Relaxed crystal structures

MgSc2TaS6 (P-31m), relaxed in r2SCAN+rVV10:
{"group": "P-31m", "cell": {"a": 6.257, "c": 5.838}, "sites": [["Mg", "1a", 0, 0, 0], ["Sc", "2c", "1/3", "2/3", 0], ["Ta", "1b", 0, 0, 0.5], ["S", "6k", 0.326, 0, 0.2564]]}

MgSc2TaS6 (F222), relaxed in r2SCAN+rVV10:
{"group": "F222", "cell": {"a": 10.39, "b": 7.349, "c": 21.246}, "sites": [["Ta", "8g", 0, 0, 0.0716], ["Sc", "8g", 0, 0, 0.2524], ["Sc", "8h", 0.25, 0.25, 0.8346], ["Mg", "8h", 0.25, 0.25, 0.001], ["S", "16k", 0.2337, -0.0001, 0.0818], ["S", "8i", 0.25, -0.0046, 0.25], ["S", "8f", 0, 0.2573, 0], ["S", "16k", -0.004, 0.2398, 0.165]]}

MgSc2TaS6 (Imm2), relaxed in r2SCAN+rVV10:
{"group": "Imm2", "cell": {"a": 7.374, "b": 7.369, "c": 31.27}, "sites": [["Ta", "4d", 0, 0.2949, 0.005], ["Ta", "4c", 0.2954, 0, 0.0748], ["Sc", "4d", 0, 0.2316, 0.6585], ["Sc", "4c", 0.2507, 0, 0.7408], ["Sc", "4d", 0, 0.2523, 0.3293], ["Sc", "4c", 0.2487, 0, 0.416], ["Mg", "2a", 0, 0, 0.1992], ["Mg", "2a", 0, 0, 0.8738], ["Mg", "2b", 0, 0.5, 0.4588], ["Mg", "2b", 0, 0.5, 0.7871], ["S", "4c", 0.2636, 0, 0.1522], ["S", "4d", 0, 0.2575, 0.2474], ["S", "4c", 0.2585, 0, 0.8257], ["S", "4d", 0, 0.2603, 0.923], ["S", "4d", 0, 0.2393, 0.4124], ["S", "4c", 0.2163, 0, -0.0013], ["S", "4d", 0, 0.2422, 0.7397], ["S", "4c", 0.2409, 0, 0.3346], ["S", "4c", 0.2484, 0, 0.499], ["S", "4d", 0, 0.2482, 0.5744], ["S", "4d", 0, 0.2219, 0.0773], ["S", "4c", 0.244, 0, 0.6606]]}

MgSc2TaS6 (I-4m2), no spin, relaxed in r2SCAN+rVV10:
{"group": "I-4m2", "cell": {"a": 7.34, "c": 31.261}, "sites": [["Mg", "2a", 0, 0, 0], ["Mg", "2c", 0, 0.5, 0.25], ["Mg", "4e", 0, 0, 0.3351], ["Sc", "8i", 0.235, 0, 0.8793], ["Sc", "8i", 0.2518, 0, 0.2042], ["Ta", "8i", 0.213, 0, 0.537], ["S", "8i", 0.243, 0, 0.1225], ["S", "8i", 0.2435, 0, 0.7981], ["S", "8i", 0.2542, 0, 0.6146], ["S", "8i", 0.2575, 0, 0.4599], ["S", "8i", 0.2582, 0, 0.2882], ["S", "8i", 0.2864, 0, 0.9619]]}

MgSc2TaS6 (Imma), relaxed in r2SCAN+rVV10:
{"group": "Imma", "cell": {"a": 7.204, "b": 7.488, "c": 31.309}, "sites": [["Sc", "4a", 0, 0, 0], ["Ta", "8i", 0.2896, 0.75, 0.0753], ["Sc", "8h", 0.5, 0.0021, 0.1635], ["Sc", "4c", 0.25, 0.25, 0.25], ["Mg", "4e", 0, 0.25, 0.1174], ["Mg", "4e", 0, 0.75, 0.2064], ["S", "8i", 0.249, 0.25, -0.0005], ["S", "8h", 0.5, -0.0011, 0.0817], ["S", "8h", 0, -0.036, 0.0805], ["S", "8i", 0.257, 0.25, 0.1678], ["S", "8i", 0.2608, 0.75, 0.1575], ["S", "8h", 0, 0.0073, 0.2541]]}

MgSc2TaS6 (C2/m), relaxed in r2SCAN+rVV10:
{"group": "C2/m", "cell": {"a": 12.371, "b": 3.568, "c": 18.699, "beta": 102.25}, "sites": [["Mg", "4i", 0.0024, 0, 0.1715], ["Ta", "4i", 0.746, 0, 0.573], ["Sc", "4i", 0.2357, 0, 0.7362], ["Sc", "4i", 0.7561, 0, 0.9169], ["S", "4i", 0.6258, 0, 0.4524], ["S", "4i", 0.1253, 0, 0.6073], ["S", "4i", 0.6205, 0, 0.7871], ["S", "4i", 0.1329, 0, 0.9527], ["S", "4i", 0.6281, 0, 0.1333], ["S", "4i", 0.1401, 0, 0.2981]]}

MgSc2TaS6 (P-1), relaxed in r2SCAN+rVV10:
{"group": "P-1", "cell": {"a": 3.575, "b": 6.447, "c": 18.71, "alpha": 78.09, "beta": 90.17, "gamma": 73.78}, "sites": [["Mg", "2i", 0.4937, 0.5063, 0.3284], ["Sc", "2i", 0.2543, 0.9883, 0.4169], ["Sc", "2i", 0.2703, 0.9699, 0.7636], ["Ta", "2i", 0.2281, 0.0082, 0.0722], ["S", "2i", 0.1154, 0.2606, 0.287], ["S", "2i", 0.1304, 0.243, 0.633], ["S", "2i", 0.1352, 0.2486, 0.9514], ["S", "2i", 0.3535, 0.7831, 0.2023], ["S", "2i", 0.3687, 0.7659, 0.5474], ["S", "2i", 0.3812, 0.7508, 0.8931]]}

MgSc2TaS6 (P-1), no spin, relaxed in r2SCAN+rVV10:
{"group": "P-1", "cell": {"a": 6.456, "b": 10.759, "c": 18.718, "alpha": 89.94, "beta": 102.47, "gamma": 73.89}, "sites": [["Ta", "2i", -0.0071, -0.0692, 0.0662], ["Ta", "2i", -0.0108, 0.2267, 0.0713], ["Ta", "2i", -0.0429, 0.6061, 0.0749], ["Sc", "2i", -0.0326, 0.0875, 0.2373], ["Sc", "2i", -0.0385, 0.422, 0.2347], ["Sc", "2i", -0.0335, 0.7589, 0.2389], ["Sc", "2i", 0.0103, -0.0848, 0.4174], ["Sc", "2i", 0.0108, 0.2487, 0.4168], ["Sc", "2i", 0.0089, 0.5815, 0.4166], ["Mg", "2i", 0.5118, 0.1644, 0.6731], ["Mg", "2i", 0.5093, 0.4982, 0.6718], ["Mg", "2i", 0.5109, 0.8312, 0.6721], ["S", "2i", -0.2697, -0.0374, -0.0512], ["S", "2i", -0.2397, 0.2907, -0.0503], ["S", "2i", -0.2247, 0.6216, -0.0493], ["S", "2i", -0.261, 0.126, 0.1072], ["S", "2i", -0.2435, 0.4563, 0.1042], ["S", "2i", -0.2627, 0.7989, 0.1079], ["S", "2i", -0.2653, -0.0383, 0.2872], ["S", "2i", -0.2656, 0.2946, 0.2865], ["S", "2i", -0.265, 0.6274, 0.2867], ["S", "2i", -0.2345, 0.1228, 0.4521], ["S", "2i", -0.2342, 0.4555, 0.4525], ["S", "2i", -0.2348, 0.7891, 0.4521], ["S", "2i", -0.2411, -0.0436, -0.3681], ["S", "2i", -0.2412, 0.2904, -0.3677], ["S", "2i", -0.2393, 0.6228, -0.3659], ["S", "2i", -0.2089, 0.1175, -0.2029], ["S", "2i", -0.2049, 0.4485, -0.2013], ["S", "2i", -0.2106, 0.7868, -0.2021]]}

MgSc2TaS6 (Imma), relaxed in r2SCAN+rVV10:
{"group": "Imma", "cell": {"a": 21.662, "b": 7.509, "c": 10.434}, "sites": [["Ta", "8i", 0.0689, 0.75, 0.2331], ["Sc", "8f", 0.1615, 0, 0], ["Sc", "4b", 0, 0, 0.5], ["Sc", "4d", 0.25, 0.25, 0.75], ["Mg", "8i", 0.3349, 0.25, 0.1302], ["S", "8i", 0.0799, 0.25, -0.0082], ["S", "8i", 0.2428, 0.25, -0.0026], ["S", "8i", 0.4202, 0.25, -0.0208], ["S", "8h", 0, -0.0003, 0.2551], ["S", "16j", 0.3394, -0.0224, 0.2554]]}

MgSc2TaS6 (C2/m), relaxed in r2SCAN+rVV10:
{"group": "C2/m", "cell": {"a": 12.403, "b": 3.582, "c": 27.266, "beta": 89.67}, "sites": [["Ta", "2a", 0, 0, 0], ["Ta", "4i", 0.5555, 0, 0.0954], ["Sc", "4i", 0.1279, 0, 0.2079], ["Sc", "4i", 0.6646, 0, 0.3287], ["Sc", "4i", 0.2307, 0, 0.4398], ["Mg", "4i", 0.3956, 0, 0.2692], ["Mg", "2d", 0, 0.5, 0.5], ["S", "4i", 0.6369, 0, 0.0159], ["S", "4i", 0.1881, 0, 0.1197], ["S", "4i", 0.7594, 0, 0.2414], ["S", "4i", 0.2989, 0, 0.3522], ["S", "4i", 0.8624, 0, 0.4731], ["S", "4i", 0.4035, 0, 0.5836], ["S", "4i", 0.9667, 0, 0.7044], ["S", "4i", 0.5055, 0, 0.8145], ["S", "4i", 0.0774, 0, 0.9153]]}

MgSc2TaS6 (C2/m), relaxed in r2SCAN+rVV10:
{"group": "C2/m", "cell": {"a": 12.438, "b": 3.595, "c": 74.366, "beta": 104.77}, "sites": [["Ta", "4i", 0.7271, 0, 0.5212], ["Ta", "4i", 0.1996, 0, 0.5572], ["Ta", "4i", 0.6874, 0, 0.5908], ["Ta", "4i", 0.1633, 0, 0.6278], ["Sc", "4i", 0.643, 0, 0.6703], ["Sc", "4i", 0.1747, 0, 0.7161], ["Sc", "4i", 0.6713, 0, 0.7582], ["Sc", "4i", 0.2008, 0, 0.8038], ["Sc", "4i", 0.6967, 0, 0.8458], ["Sc", "4i", 0.2265, 0, 0.8914], ["Sc", "4i", 0.7223, 0, 0.9334], ["Sc", "4i", 0.2521, 0, 0.979], ["Mg", "4i", 0.4106, 0, 0.6938], ["Mg", "4i", 0.4359, 0, 0.7809], ["Mg", "4i", 0.4616, 0, 0.8686], ["Mg", "4i", 0.4872, 0, 0.9562], ["S", "4i", 0.0305, 0, 0.6829], ["S", "4i", 0.0584, 0, 0.7707], ["S", "4i", 0.084, 0, 0.8583], ["S", "4i", 0.1096, 0, 0.946], ["S", "4i", 0.1352, 0, 0.0336], ["S", "4i", 0.1608, 0, 0.1212], ["S", "4i", 0.1864, 0, 0.2088], ["S", "4i", 0.2131, 0, 0.2964], ["S", "4i", 0.5542, 0, 0.725], ["S", "4i", 0.58, 0, 0.8125], ["S", "4i", 0.6056, 0, 0.9001], ["S", "4i", 0.6312, 0, 0.9878], ["S", "4i", 0.6568, 0, 0.0754], ["S", "4i", 0.6824, 0, 0.163], ["S", "4i", 0.7083, 0, 0.2507], ["S", "4i", 0.735, 0, 0.3374], ["S", "4i", 0.2085, 0, 0.3749], ["S", "4i", 0.6818, 0, 0.4112], ["S", "4i", 0.1654, 0, 0.4479], ["S", "4i", 0.6479, 0, 0.4859], ["S", "4i", 0.0969, 0, 0.5226], ["S", "4i", 0.5683, 0, 0.5594], ["S", "4i", 0.054, 0, 0.5969], ["S", "4i", 0.5423, 0, 0.6361]]}

MgSc2S4 (C2/m), no spin, relaxed in r2SCAN+rVV10:
{"group": "C2/m", "cell": {"a": 12.292, "b": 3.685, "c": 6.421, "beta": 101.81}, "sites": [["Mg", "2d", 0, 0.5, 0.5], ["Sc", "4i", 0.2579, 0, 0.7597], ["S", "4i", 0.1254, 0, 0.383], ["S", "4i", 0.635, 0, 0.8599]]}

MgSc2TaS6 (Pm), relaxed in r2SCAN+rVV10:
{"group": "Pm", "cell": {"a": 6.086, "b": 7.045, "c": 18.71, "beta": 96.22}, "sites": [["Ta", "1a", 0.333, 0, 0], ["Ta", "1b", 0.3265, 0.5, -0.0013], ["Ta", "2c", 0.8557, 0.2568, -0.0036], ["S", "1a", 0.0275, 0, 0.079], ["S", "1b", 0.0356, 0.5, 0.08], ["S", "2c", 0.5436, 0.2463, 0.0778], ["Mg", "1a", 0.7219, 0, 0.1768], ["S", "1a", 0.4112, 0, 0.2507], ["S", "1b", 0.4139, 0.5, 0.252], ["S", "2c", 0.9221, 0.2492, 0.2512], ["Sc", "1a", 0.1082, 0, 0.334], ["Sc", "1b", 0.1118, 0.5, 0.3308], ["Sc", "2c", 0.6107, 0.2537, 0.3305], ["S", "1a", 0.8023, 0, 0.4131], ["S", "1b", 0.8068, 0.5, 0.4132], ["S", "2c", 0.3071, 0.2505, 0.4163], ["Mg", "1a", 0.5096, 0, 0.4993], ["Mg", "1b", 0.5097, 0.5, 0.4993], ["S", "1a", 0.2171, 0, 0.5856], ["S", "1b", 0.2126, 0.5, 0.5855], ["S", "2c", 0.7123, 0.2504, 0.5824], ["Sc", "1a", 0.9112, 0, 0.6646], ["Sc", "1b", 0.9074, 0.5, 0.6677], ["Sc", "2c", 0.4088, 0.2538, 0.6681], ["S", "1a", 0.6081, 0, 0.748], ["S", "1b", 0.6057, 0.5, 0.7467], ["S", "2c", 0.0974, 0.2494, 0.7475], ["Mg", "1a", 0.2969, 0, 0.8215], ["S", "1a", 0.9826, 0, 0.9159], ["S", "1b", 0.985, 0.5, 0.9142], ["S", "2c", 0.482, 0.2479, 0.9192]]}

MgSc2TaS6 (P-1), relaxed in r2SCAN+rVV10:
{"group": "P-1", "cell": {"a": 6.455, "b": 7.177, "c": 27.284, "alpha": 90.01, "beta": 89.48, "gamma": 73.82}, "sites": [["Ta", "2i", 0.0006, 0.2058, -0.0001], ["Ta", "2i", 0.1165, -0.0295, 0.0954], ["Ta", "2i", 0.1427, 0.465, 0.0966], ["Sc", "2i", 0.2603, 0.1846, 0.2083], ["Sc", "2i", 0.2597, 0.6852, 0.2086], ["Sc", "2i", 0.3326, 0.9168, 0.3289], ["Sc", "2i", 0.3326, 0.4167, 0.3289], ["Sc", "2i", 0.4626, 0.1344, 0.4398], ["Sc", "2i", 0.4625, 0.6343, 0.4398], ["Mg", "2i", 0.7952, 0.0512, 0.2691], ["Mg", "2i", 0.7956, 0.5509, 0.2693], ["Mg", "1b", 0, 0, 0.5], ["Mg", "1g", 0, 0.5, 0.5], ["S", "2i", 0.3019, -0.0774, 0.018], ["S", "2i", 0.2545, 0.4373, 0.0154], ["S", "2i", 0.3899, 0.1545, 0.1206], ["S", "2i", 0.3898, 0.6504, 0.1209], ["S", "2i", 0.5232, 0.869, 0.2417], ["S", "2i", 0.523, 0.3692, 0.2418], ["S", "2i", 0.6005, 0.0997, 0.3523], ["S", "2i", 0.6004, 0.5998, 0.3523], ["S", "2i", 0.7253, 0.8186, 0.4731], ["S", "2i", 0.7253, 0.3186, 0.4731], ["S", "2i", 0.8054, 0.0485, 0.5835], ["S", "2i", 0.8054, 0.5486, 0.5835], ["S", "2i", 0.93, 0.7676, 0.7043], ["S", "2i", 0.9302, 0.2674, 0.7042], ["S", "2i", 0.005, 0.9987, 0.8145], ["S", "2i", 0.0054, 0.4986, 0.8144], ["S", "2i", 0.1428, 0.2168, 0.9159], ["S", "2i", 0.141, 0.7122, 0.9159]]}

MgSc2TaS6 (Imma), relaxed in r2SCAN:
{"group": "Imma", "cell": {"a": 21.733, "b": 7.538, "c": 10.492}, "sites": [["Ta", "8i", 0.069, 0.75, 0.2337], ["Sc", "8f", 0.1618, 0, 0], ["Sc", "4b", 0, 0, 0.5], ["Sc", "4d", 0.25, 0.25, 0.75], ["Mg", "8i", 0.3349, 0.25, 0.1301], ["S", "8i", 0.0805, 0.25, -0.0101], ["S", "8i", 0.243, 0.25, -0.0032], ["S", "8i", 0.4203, 0.25, -0.0207], ["S", "8h", 0, -0.0022, 0.2563], ["S", "16j", 0.3393, -0.0222, 0.2559]]}

MgSc2TaS6 (C2/m), relaxed in r2SCAN+rVV10:
{"group": "C2/m", "cell": {"a": 12.396, "b": 3.594, "c": 36.476, "beta": 96.07}, "sites": [["Mg", "4i", 0.0807, 0, 0.087], ["Mg", "4i", 0.2417, 0, 0.2603], ["Sc", "4i", 0.042, 0, 0.7844], ["Sc", "4i", 0.2032, 0, 0.9583], ["Sc", "4i", 0.3648, 0, 0.1322], ["Sc", "4i", 0.4751, 0, 0.6936], ["Ta", "4i", 0.1267, 0, 0.3914], ["Ta", "4i", 0.2842, 0, 0.5341], ["S", "4i", 0.0045, 0, 0.1497], ["S", "4i", 0.0707, 0, 0.4509], ["S", "4i", 0.1152, 0, 0.7187], ["S", "4i", 0.1568, 0, 0.0242], ["S", "4i", 0.1633, 0, 0.323], ["S", "4i", 0.2392, 0, 0.6007], ["S", "4i", 0.275, 0, 0.8928], ["S", "4i", 0.3181, 0, 0.198], ["S", "4i", 0.3514, 0, 0.4738], ["S", "4i", 0.4025, 0, 0.7596], ["S", "4i", 0.4365, 0, 0.0667], ["S", "4i", 0.4888, 0, 0.373]]}
